Relaxed crystal structures

H2Si2C2O (P-3m1), relaxed in r2SCAN:
{"group": "P-3m1", "cell": {"a": 3.102, "c": 8.351}, "sites": [["O", "1a", 0, 0, 0], ["Si", "2c", 0, 0, 0.1946], ["C", "2d", "1/3", "2/3", 0.2622], ["H", "2d", "1/3", "2/3", 0.394]]}

H2Si4C4O (R-3m), relaxed in r2SCAN:
{"group": "R-3m", "cell": {"a": 3.087, "c": 40.35}, "sites": [["O", "3a", 0, 0, 0], ["Si", "6c", 0, 0, 0.0403], ["C", "6c", 0, 0, 0.3887], ["Si", "6c", 0, 0, 0.4356], ["C", "6c", 0, 0, 0.117], ["H", "6c", 0, 0, 0.1443]]}

H7Si14C14O3 (R-3), relaxed in r2SCAN:
{"group": "R-3", "cell": {"a": 8.168, "c": 40.156}, "sites": [["O", "18f", 0.2876, 0.8561, 0], ["Si", "6c", 0, 0, 0.0349], ["Si", "18f", 0.2863, 0.8568, 0.0403], ["Si", "18f", 0.7135, 0.1431, 0.0403], ["C", "18f", 0.1891, 0.2364, 0.0539], ["C", "18f", 0.6193, 0.5241, 0.0555], ["C", "6c", 0, 0, 0.389], ["Si", "18f", 0.1889, 0.2359, 0.1013], ["Si", "18f", 0.6189, 0.5239, 0.1025], ["Si", "6c", 0, 0, 0.436], ["C", "6c", 0, 0, 0.1164], ["C", "18f", 0.284, 0.8568, 0.1169], ["C", "18f", 0.7147, 0.1419, 0.1168], ["H", "6c", 0, 0, 0.1438], ["H", "18f", 0.2786, 0.8561, 0.1443], ["H", "18f", 0.7156, 0.1376, 0.1442]]}

RbH6Si12C12O3I (P21/m), relaxed in r2SCAN:
{"group": "P2_1/m", "cell": {"a": 5.347, "b": 9.273, "c": 17.651, "beta": 90.03}, "sites": [["Rb", "2c", 0, 0, 0.5], ["I", "2e", 0.5017, 0.25, 0.5002], ["O", "2e", 0.2494, 0.25, 0.0001], ["O", "4f", 0.2495, 0.5833, 0.0001], ["Si", "2e", 0.2502, 0.25, 0.0921], ["Si", "4f", 0.2502, 0.5833, 0.0921], ["Si", "2e", 0.7504, 0.75, 0.092], ["Si", "4f", 0.7504, 0.0833, 0.092], ["C", "2e", 0.5839, 0.25, 0.1264], ["C", "4f", 0.5839, 0.5833, 0.1264], ["C", "2e", 0.0838, 0.75, 0.1266], ["C", "4f", 0.0837, 0.0833, 0.1267], ["Si", "2e", 0.5836, 0.25, 0.2336], ["Si", "4f", 0.584, 0.5835, 0.2336], ["Si", "2e", 0.0839, 0.75, 0.2339], ["Si", "4f", 0.084, 0.0834, 0.234], ["C", "2e", 0.2506, 0.25, 0.2675], ["C", "4f", 0.2508, 0.5834, 0.2676], ["C", "2e", 0.7506, 0.75, 0.2673], ["C", "4f", 0.7502, 0.0833, 0.2675], ["H", "2e", 0.2556, 0.25, 0.3298], ["H", "4f", 0.2565, 0.5851, 0.3299], ["H", "2e", 0.7463, 0.75, 0.3297], ["H", "4f", 0.7445, 0.0849, 0.3298]]}

RbSi6C6H12I (P21/m), relaxed in r2SCAN:
{"group": "P2_1/m", "cell": {"a": 5.373, "b": 9.332, "c": 14.516, "beta": 90.06}, "sites": [["Rb", "2c", 0, 0, 0.5], ["I", "2e", 0.5015, 0.25, 0.4999], ["H", "2e", 0.584, 0.25, 0.0635], ["H", "4f", 0.5834, 0.5831, 0.0627], ["H", "2e", 0.084, 0.75, 0.062], ["H", "4f", 0.0823, 0.0833, 0.0619], ["C", "2e", 0.5835, 0.25, 0.1394], ["C", "4f", 0.5835, 0.5833, 0.1386], ["C", "2e", 0.0837, 0.75, 0.1379], ["C", "4f", 0.0833, 0.0833, 0.1378], ["Si", "2e", 0.249, 0.25, 0.1776], ["Si", "4f", 0.2497, 0.5832, 0.1772], ["Si", "2e", 0.7506, 0.75, 0.1776], ["Si", "4f", 0.7506, 0.0831, 0.1778], ["H", "2e", 0.2456, 0.25, 0.28], ["H", "4f", 0.2482, 0.5829, 0.2798], ["H", "2e", 0.7529, 0.75, 0.28], ["H", "4f", 0.7529, 0.0822, 0.2804]]}

KSi18C18H12Br (P312), relaxed in r2SCAN:
{"group": "P312", "cell": {"a": 5.342, "c": 24.206}, "sites": [["K", "1d", "1/3", "2/3", 0.5], ["Br", "1f", "2/3", "1/3", 0.5], ["H", "6l", 0.3333, 0, 0.0385], ["C", "6l", 0.3333, 0, 0.0839], ["Si", "6l", 0.6667, 0, 0.1085], ["C", "6l", 0.6667, 0, 0.1866], ["Si", "6l", 0.3334, 0.0001, 0.2128], ["C", "6l", 0.3334, 0.0001, 0.291], ["Si", "6l", 0.6666, -0.0002, 0.3164], ["H", "6l", 0.6662, -0.0011, 0.378]]}

NaSi19C18H15 (P1), relaxed in r2SCAN:
{"group": "P1", "cell": {"a": 5.344, "b": 5.34, "c": 24.825, "alpha": 91.92, "beta": 85.96, "gamma": 120.02}, "sites": [["Na", "1a", 0.2584, 0.4538, 0.5033], ["Si", "1a", 0.6238, 0.1965, 0.5029], ["H", "1a", 0.8564, 0.3224, 0.4566], ["H", "1a", 0.6293, -0.0866, 0.505], ["H", "1a", 0.8292, 0.3365, 0.5483], ["H", "1a", 0.3407, 0.0027, 0.0379], ["H", "1a", 0.0073, 0.3359, 0.0378], ["H", "1a", 0.6741, 0.6693, 0.0379], ["C", "1a", 0.3259, 0.0021, 0.0823], ["C", "1a", -0.0074, 0.3355, 0.0823], ["C", "1a", 0.6593, 0.6688, 0.0823], ["Si", "1a", 0.9847, 0.0019, 0.1063], ["Si", "1a", 0.318, 0.6685, 0.1063], ["Si", "1a", 0.6514, 0.3352, 0.1063], ["C", "1a", 0.9594, 0.0011, 0.1827], ["C", "1a", 0.2926, 0.6676, 0.1827], ["C", "1a", 0.6261, 0.3343, 0.1827], ["Si", "1a", 0.2841, 0.0007, 0.2083], ["Si", "1a", -0.0493, 0.3341, 0.2084], ["Si", "1a", 0.6174, 0.6674, 0.2083], ["C", "1a", 0.2586, -0.0001, 0.2847], ["C", "1a", -0.0748, 0.3333, 0.2849], ["C", "1a", 0.592, 0.6666, 0.2847], ["Si", "1a", 0.917, -0.0006, 0.3096], ["Si", "1a", 0.2507, 0.6665, 0.3095], ["Si", "1a", 0.5835, 0.333, 0.3096], ["H", "1a", 0.897, -0.0023, 0.3698], ["H", "1a", 0.2321, 0.6667, 0.3697], ["H", "1a", 0.5621, 0.3325, 0.3697], ["H", "1a", 0.3659, -0.3299, 0.9626], ["H", "1a", -0.3008, 0.3367, 0.9626], ["H", "1a", 0.0326, 0.0034, 0.9626], ["C", "1a", 0.3807, -0.3294, 0.9182], ["C", "1a", -0.286, 0.3372, 0.9182], ["C", "1a", 0.0474, 0.0039, 0.9182], ["Si", "1a", 0.3886, 0.0042, 0.8942], ["Si", "1a", 0.0552, 0.3375, 0.8942], ["Si", "1a", 0.7219, 0.6708, 0.8942], ["C", "1a", 0.414, 0.0051, 0.8178], ["C", "1a", 0.0805, 0.3384, 0.8178], ["C", "1a", 0.7473, 0.6716, 0.8178], ["Si", "1a", 0.4226, -0.328, 0.7922], ["Si", "1a", -0.2441, 0.3386, 0.7921], ["Si", "1a", 0.0892, 0.0053, 0.7922], ["C", "1a", 0.448, -0.3272, 0.7158], ["C", "1a", -0.2186, 0.3395, 0.7156], ["C", "1a", 0.1147, 0.0061, 0.7158], ["Si", "1a", 0.4559, 0.006, 0.6909], ["Si", "1a", 0.1232, 0.3399, 0.691], ["Si", "1a", 0.7895, 0.6734, 0.6908], ["H", "1a", 0.4739, 0.0045, 0.6307], ["H", "1a", 0.1449, 0.3409, 0.6308], ["H", "1a", 0.8094, 0.6756, 0.6307]]}

NaSi13C12H9 (P1), relaxed in r2SCAN:
{"group": "P1", "cell": {"a": 5.339, "b": 5.337, "c": 16.719, "alpha": 86.48, "beta": 90.54, "gamma": 120.05}, "sites": [["Na", "1a", 0.1275, 0.5451, 0.7872], ["Si", "1a", 0.4698, 0.2644, 0.8259], ["H", "1a", 0.6369, 0.239, 0.7561], ["H", "1a", 0.3618, 0.9559, 0.862], ["H", "1a", 0.7305, 0.4033, 0.8803], ["H", "1a", 0.6934, 0.0597, -0.0061], ["H", "1a", 0.0277, 0.7273, -0.0061], ["H", "1a", 0.3609, 0.3936, -0.0062], ["C", "1a", 0.6884, 0.044, 0.0598], ["C", "1a", 0.0218, 0.7111, 0.0598], ["C", "1a", 0.3549, 0.3776, 0.0598], ["Si", "1a", 0.0184, 0.0359, 0.0946], ["Si", "1a", 0.3519, 0.7027, 0.0946], ["Si", "1a", 0.6852, 0.3692, 0.0944], ["C", "1a", 0.0083, 0.0089, 0.2088], ["C", "1a", 0.3416, 0.6755, 0.2088], ["C", "1a", 0.6749, 0.3422, 0.2087], ["Si", "1a", 0.6718, 0.0003, 0.2459], ["Si", "1a", 0.0049, 0.6667, 0.2459], ["Si", "1a", 0.3385, 0.3334, 0.2459], ["C", "1a", 0.6617, -0.0267, 0.36], ["C", "1a", -0.0051, 0.6397, 0.36], ["C", "1a", 0.3285, 0.3064, 0.3601], ["Si", "1a", -0.0085, -0.0357, 0.3971], ["Si", "1a", 0.325, 0.631, 0.397], ["Si", "1a", 0.6583, 0.2976, 0.3973], ["C", "1a", -0.0188, -0.0629, 0.5113], ["C", "1a", 0.3149, 0.604, 0.5111], ["C", "1a", 0.6481, 0.2705, 0.5119], ["Si", "1a", 0.6448, -0.072, 0.5476], ["Si", "1a", -0.0207, 0.5962, 0.547], ["Si", "1a", 0.3109, 0.262, 0.5476], ["H", "1a", 0.6357, -0.0961, 0.6374], ["H", "1a", -0.0242, 0.5784, 0.637], ["H", "1a", 0.2991, 0.2408, 0.6371]]}

NaGeSi12C12H9 (P1), relaxed in HSEsol:
{"group": "P1", "cell": {"a": 5.314, "b": 5.313, "c": 16.593, "alpha": 86.76, "beta": 90.18, "gamma": 120.05}, "sites": [["Na", "1a", 0.1498, 0.5539, 0.7841], ["Ge", "1a", 0.4837, 0.2698, 0.8243], ["H", "1a", 0.6541, 0.2252, 0.7531], ["H", "1a", 0.3646, 0.9505, 0.8644], ["H", "1a", 0.7569, 0.4064, 0.8806], ["H", "1a", 0.697, 0.059, -0.0073], ["H", "1a", 0.0319, 0.725, -0.0073], ["H", "1a", 0.366, 0.392, -0.0074], ["C", "1a", 0.6915, 0.0428, 0.0592], ["C", "1a", 0.0249, 0.7097, 0.0592], ["C", "1a", 0.3581, 0.3764, 0.0592], ["Si", "1a", 0.0209, 0.0349, 0.0941], ["Si", "1a", 0.3545, 0.7017, 0.0942], ["Si", "1a", 0.6877, 0.3681, 0.0941], ["C", "1a", 0.009, 0.0086, 0.2086], ["C", "1a", 0.3422, 0.6752, 0.2087], ["C", "1a", 0.6756, 0.342, 0.2086], ["Si", "1a", 0.6718, 0.0003, 0.2457], ["Si", "1a", 0.005, 0.6667, 0.2458], ["Si", "1a", 0.3385, 0.3334, 0.2458], ["C", "1a", 0.6599, -0.0258, 0.3601], ["C", "1a", -0.007, 0.6405, 0.3602], ["C", "1a", 0.3266, 0.3072, 0.3602], ["Si", "1a", -0.0109, -0.0346, 0.3971], ["Si", "1a", 0.3226, 0.6321, 0.397], ["Si", "1a", 0.6558, 0.2987, 0.3974], ["C", "1a", -0.0231, -0.061, 0.5117], ["C", "1a", 0.3105, 0.6058, 0.5114], ["C", "1a", 0.6437, 0.2723, 0.5122], ["Si", "1a", 0.6397, -0.0699, 0.5479], ["Si", "1a", -0.0256, 0.5983, 0.5473], ["Si", "1a", 0.306, 0.2643, 0.548], ["H", "1a", 0.6287, -0.094, 0.6386], ["H", "1a", -0.0311, 0.5806, 0.6382], ["H", "1a", 0.2933, 0.2441, 0.6385]]}

Na2Si25C24H15I (P1), relaxed in HSEsol:
{"group": "P1", "cell": {"a": 5.309, "b": 9.201, "c": 16.585, "alpha": 89.15, "beta": 86.91, "gamma": 90}, "sites": [["Na", "1a", 0.2986, 0.1898, 0.7855], ["Na", "1a", 0.7997, 0.6655, 0.7792], ["I", "1a", 0.7935, 0.3473, 0.8278], ["Si", "1a", 0.3474, 0.8738, 0.8203], ["H", "1a", 0.4517, 0.7949, 0.7452], ["H", "1a", 0.1418, 0.7601, 0.8418], ["H", "1a", 0.5365, 0.8075, 0.8771], ["H", "1a", 0.3795, 0.0033, 0.9926], ["H", "1a", 0.3817, 0.3375, 0.9928], ["H", "1a", 0.379, 0.6708, 0.9928], ["H", "1a", 0.8768, 0.1721, 0.9928], ["H", "1a", 0.8775, 0.5013, 0.9929], ["H", "1a", 0.8787, 0.8372, 0.9926], ["C", "1a", 0.3677, 0.0019, 0.0592], ["C", "1a", 0.3676, 0.3352, 0.0593], ["C", "1a", 0.3677, 0.6684, 0.0593], ["C", "1a", 0.8676, 0.1685, 0.0593], ["C", "1a", 0.8676, 0.5019, 0.0594], ["C", "1a", 0.8678, 0.8352, 0.0591], ["Si", "1a", 0.0284, 0.001, 0.0941], ["Si", "1a", 0.0282, 0.3342, 0.0943], ["Si", "1a", 0.0284, 0.6675, 0.0942], ["Si", "1a", 0.5284, 0.1676, 0.0943], ["Si", "1a", 0.5284, 0.5008, 0.0943], ["Si", "1a", 0.5283, 0.8342, 0.0941], ["C", "1a", 0.009, -0.0021, 0.2087], ["C", "1a", 0.0091, 0.3312, 0.2087], ["C", "1a", 0.0089, 0.6646, 0.2087], ["C", "1a", 0.5089, 0.1645, 0.2088], ["C", "1a", 0.5089, 0.4979, 0.2088], ["C", "1a", 0.509, 0.8312, 0.2086], ["Si", "1a", 0.3361, 0.9968, 0.2459], ["Si", "1a", 0.336, 0.3302, 0.2459], ["Si", "1a", 0.3363, 0.6636, 0.2458], ["Si", "1a", 0.8362, 0.1636, 0.2459], ["Si", "1a", 0.8361, 0.4968, 0.2458], ["Si", "1a", 0.836, 0.8303, 0.2458], ["C", "1a", 0.317, 0.9938, 0.3603], ["C", "1a", 0.3168, 0.3272, 0.3603], ["C", "1a", 0.3172, 0.6606, 0.3602], ["C", "1a", 0.817, 0.1605, 0.3603], ["C", "1a", 0.8169, 0.4937, 0.3602], ["C", "1a", 0.8168, 0.8272, 0.3602], ["Si", "1a", 0.9773, 0.9929, 0.3973], ["Si", "1a", 0.9772, 0.3262, 0.3974], ["Si", "1a", 0.9774, 0.6595, 0.397], ["Si", "1a", 0.4774, 0.1595, 0.3973], ["Si", "1a", 0.4773, 0.4928, 0.3973], ["Si", "1a", 0.4773, 0.8262, 0.3975], ["C", "1a", 0.9579, 0.9898, 0.5118], ["C", "1a", 0.9578, 0.3232, 0.5122], ["C", "1a", 0.9582, 0.6565, 0.5112], ["C", "1a", 0.458, 0.1565, 0.5117], ["C", "1a", 0.4579, 0.4897, 0.5119], ["C", "1a", 0.4579, 0.8231, 0.5123], ["Si", "1a", 0.285, 0.9892, 0.5481], ["Si", "1a", 0.2856, 0.3219, 0.5477], ["Si", "1a", 0.2845, 0.6552, 0.5479], ["Si", "1a", 0.7848, 0.1553, 0.5482], ["Si", "1a", 0.7854, 0.4894, 0.5477], ["Si", "1a", 0.7864, 0.8219, 0.5474], ["H", "1a", 0.2684, 0.9887, 0.6387], ["H", "1a", 0.2715, 0.3191, 0.6386], ["H", "1a", 0.2658, 0.6515, 0.6385], ["H", "1a", 0.7686, 0.1523, 0.6388], ["H", "1a", 0.7703, 0.4893, 0.6384], ["H", "1a", 0.7757, 0.8181, 0.6383]]}

Na2Si25C24H15I (P1), relaxed in r2SCAN:
{"group": "P1", "cell": {"a": 5.334, "b": 9.243, "c": 16.73, "alpha": 89.16, "beta": 87.1, "gamma": 90}, "sites": [["Na", "1a", 0.2673, 0.192, 0.785], ["Na", "1a", 0.7841, 0.6695, 0.7794], ["I", "1a", 0.763, 0.35, 0.8277], ["Si", "1a", 0.3286, 0.8748, 0.8208], ["H", "1a", 0.4418, 0.8018, 0.7461], ["H", "1a", 0.1353, 0.7545, 0.8401], ["H", "1a", 0.5214, 0.8135, 0.877], ["H", "1a", 0.3765, 0.0036, 0.9942], ["H", "1a", 0.3785, 0.3373, 0.9944], ["H", "1a", 0.3759, 0.6702, 0.9943], ["H", "1a", 0.8744, 0.1713, 0.9944], ["H", "1a", 0.8751, 0.502, 0.9945], ["H", "1a", 0.8765, 0.8372, 0.9942], ["C", "1a", 0.3658, 0.0019, 0.0601], ["C", "1a", 0.3655, 0.3351, 0.0602], ["C", "1a", 0.3657, 0.6683, 0.0601], ["C", "1a", 0.8656, 0.1684, 0.0602], ["C", "1a", 0.8656, 0.5018, 0.0603], ["C", "1a", 0.8659, 0.8351, 0.06], ["Si", "1a", 0.0269, 0.001, 0.0948], ["Si", "1a", 0.0267, 0.3342, 0.0948], ["Si", "1a", 0.0269, 0.6674, 0.0949], ["Si", "1a", 0.5269, 0.1676, 0.0949], ["Si", "1a", 0.5268, 0.5008, 0.0949], ["Si", "1a", 0.5267, 0.8342, 0.0947], ["C", "1a", 0.0087, -0.0022, 0.2089], ["C", "1a", 0.0087, 0.3311, 0.2089], ["C", "1a", 0.0087, 0.6645, 0.2089], ["C", "1a", 0.5086, 0.1645, 0.209], ["C", "1a", 0.5086, 0.4978, 0.209], ["C", "1a", 0.5087, 0.8312, 0.2088], ["Si", "1a", 0.3362, 0.9968, 0.246], ["Si", "1a", 0.336, 0.3302, 0.2461], ["Si", "1a", 0.3363, 0.6636, 0.246], ["Si", "1a", 0.8362, 0.1635, 0.246], ["Si", "1a", 0.8361, 0.4968, 0.246], ["Si", "1a", 0.836, 0.8302, 0.246], ["C", "1a", 0.3181, 0.9937, 0.36], ["C", "1a", 0.318, 0.3271, 0.36], ["C", "1a", 0.3183, 0.6605, 0.36], ["C", "1a", 0.8182, 0.1605, 0.36], ["C", "1a", 0.8181, 0.4937, 0.36], ["C", "1a", 0.8179, 0.8272, 0.3599], ["Si", "1a", 0.9788, 0.9928, 0.397], ["Si", "1a", 0.9788, 0.3261, 0.3971], ["Si", "1a", 0.9789, 0.6595, 0.3967], ["Si", "1a", 0.4789, 0.1595, 0.397], ["Si", "1a", 0.4788, 0.4928, 0.397], ["Si", "1a", 0.4788, 0.8262, 0.3972], ["C", "1a", 0.9606, 0.9898, 0.511], ["C", "1a", 0.9605, 0.3231, 0.5115], ["C", "1a", 0.9609, 0.6565, 0.5105], ["C", "1a", 0.4608, 0.1565, 0.511], ["C", "1a", 0.4606, 0.4896, 0.5112], ["C", "1a", 0.4607, 0.8231, 0.5117], ["Si", "1a", 0.288, 0.9893, 0.5472], ["Si", "1a", 0.2887, 0.3219, 0.5469], ["Si", "1a", 0.2876, 0.6551, 0.5471], ["Si", "1a", 0.788, 0.1552, 0.5474], ["Si", "1a", 0.7884, 0.4894, 0.5469], ["Si", "1a", 0.7895, 0.8219, 0.5467], ["H", "1a", 0.2719, 0.9893, 0.6368], ["H", "1a", 0.2754, 0.3188, 0.6369], ["H", "1a", 0.2698, 0.6511, 0.6367], ["H", "1a", 0.7731, 0.152, 0.637], ["H", "1a", 0.7745, 0.4899, 0.6366], ["H", "1a", 0.7804, 0.818, 0.6366]]}

Na2Si25C24H15I (P1), relaxed in r2SCAN:
{"group": "P1", "cell": {"a": 6.157, "b": 9.245, "c": 16.853, "alpha": 92.43, "beta": 84.48, "gamma": 119.99}, "sites": [["Na", "1a", 0.1366, 0.0443, 0.781], ["Na", "1a", 0.9037, 0.3641, 0.7563], ["I", "1a", 0.6003, 1.0133, 0.8293], ["Si", "1a", 0.4155, 0.4095, 0.8106], ["H", "1a", 0.6949, 0.5212, 0.7828], ["H", "1a", 0.3371, 0.5351, 0.789], ["H", "1a", 0.4396, 0.4539, 0.898], ["H", "1a", 0.2365, 0.2269, -0.0019], ["H", "1a", 0.2379, 0.5594, -0.0019], ["H", "1a", 0.2391, 0.8934, -0.0018], ["H", "1a", 0.7331, 0.2233, -0.0019], ["H", "1a", 0.7327, 0.5586, -0.0018], ["H", "1a", 0.7323, 0.8925, -0.0018], ["C", "1a", 0.2173, 0.2246, 0.0637], ["C", "1a", 0.2174, 0.5582, 0.0637], ["C", "1a", 0.2173, 0.8914, 0.0637], ["C", "1a", 0.7173, 0.2248, 0.0637], ["C", "1a", 0.7174, 0.5581, 0.0638], ["C", "1a", 0.7171, 0.8913, 0.0637], ["Si", "1a", 0.0413, 0.0021, 0.0981], ["Si", "1a", 0.0413, 0.3354, 0.0981], ["Si", "1a", 0.0414, 0.6689, 0.0982], ["Si", "1a", 0.5413, 0.0022, 0.0983], ["Si", "1a", 0.5413, 0.3354, 0.0981], ["Si", "1a", 0.5412, 0.6688, 0.0983], ["C", "1a", 0.0102, 0.0005, 0.2118], ["C", "1a", 0.0103, 0.3339, 0.2118], ["C", "1a", 0.0102, 0.6672, 0.2118], ["C", "1a", 0.5102, 0.0005, 0.2119], ["C", "1a", 0.5102, 0.3339, 0.2118], ["C", "1a", 0.5102, 0.6673, 0.2119], ["Si", "1a", 0.1667, 0.2222, 0.2487], ["Si", "1a", 0.1667, 0.5556, 0.2487], ["Si", "1a", 0.1667, 0.8889, 0.2487], ["Si", "1a", 0.6667, 0.2222, 0.2487], ["Si", "1a", 0.6668, 0.5555, 0.2488], ["Si", "1a", 0.6667, 0.8889, 0.2488], ["C", "1a", 0.1356, 0.2205, 0.3623], ["C", "1a", 0.1355, 0.554, 0.3623], ["C", "1a", 0.1355, 0.8872, 0.3624], ["C", "1a", 0.6355, 0.2205, 0.3623], ["C", "1a", 0.6356, 0.5539, 0.3624], ["C", "1a", 0.6356, 0.8872, 0.3624], ["Si", "1a", -0.0412, -0.0022, 0.3991], ["Si", "1a", -0.0411, 0.3312, 0.3988], ["Si", "1a", -0.0411, 0.6647, 0.3992], ["Si", "1a", 0.4589, -0.0021, 0.3991], ["Si", "1a", 0.4589, 0.3313, 0.3991], ["Si", "1a", 0.4589, 0.6646, 0.3992], ["C", "1a", -0.0724, -0.0037, 0.5129], ["C", "1a", -0.0722, 0.3297, 0.5126], ["C", "1a", -0.0722, 0.6632, 0.5133], ["C", "1a", 0.4279, -0.0036, 0.5129], ["C", "1a", 0.4278, 0.3297, 0.5129], ["C", "1a", 0.4278, 0.6629, 0.5127], ["Si", "1a", 0.0846, 0.2179, 0.5481], ["Si", "1a", 0.0852, 0.5514, 0.5479], ["Si", "1a", 0.0851, 0.8852, 0.5485], ["Si", "1a", 0.5847, 0.2179, 0.5482], ["Si", "1a", 0.584, 0.5513, 0.5493], ["Si", "1a", 0.584, 0.8843, 0.5493], ["H", "1a", 0.059, 0.2173, 0.6378], ["H", "1a", 0.06, 0.5487, 0.6376], ["H", "1a", 0.0618, 0.8854, 0.6382], ["H", "1a", 0.5622, 0.2173, 0.6379], ["H", "1a", 0.5587, 0.5498, 0.6381], ["H", "1a", 0.5593, 0.8827, 0.6381]]}
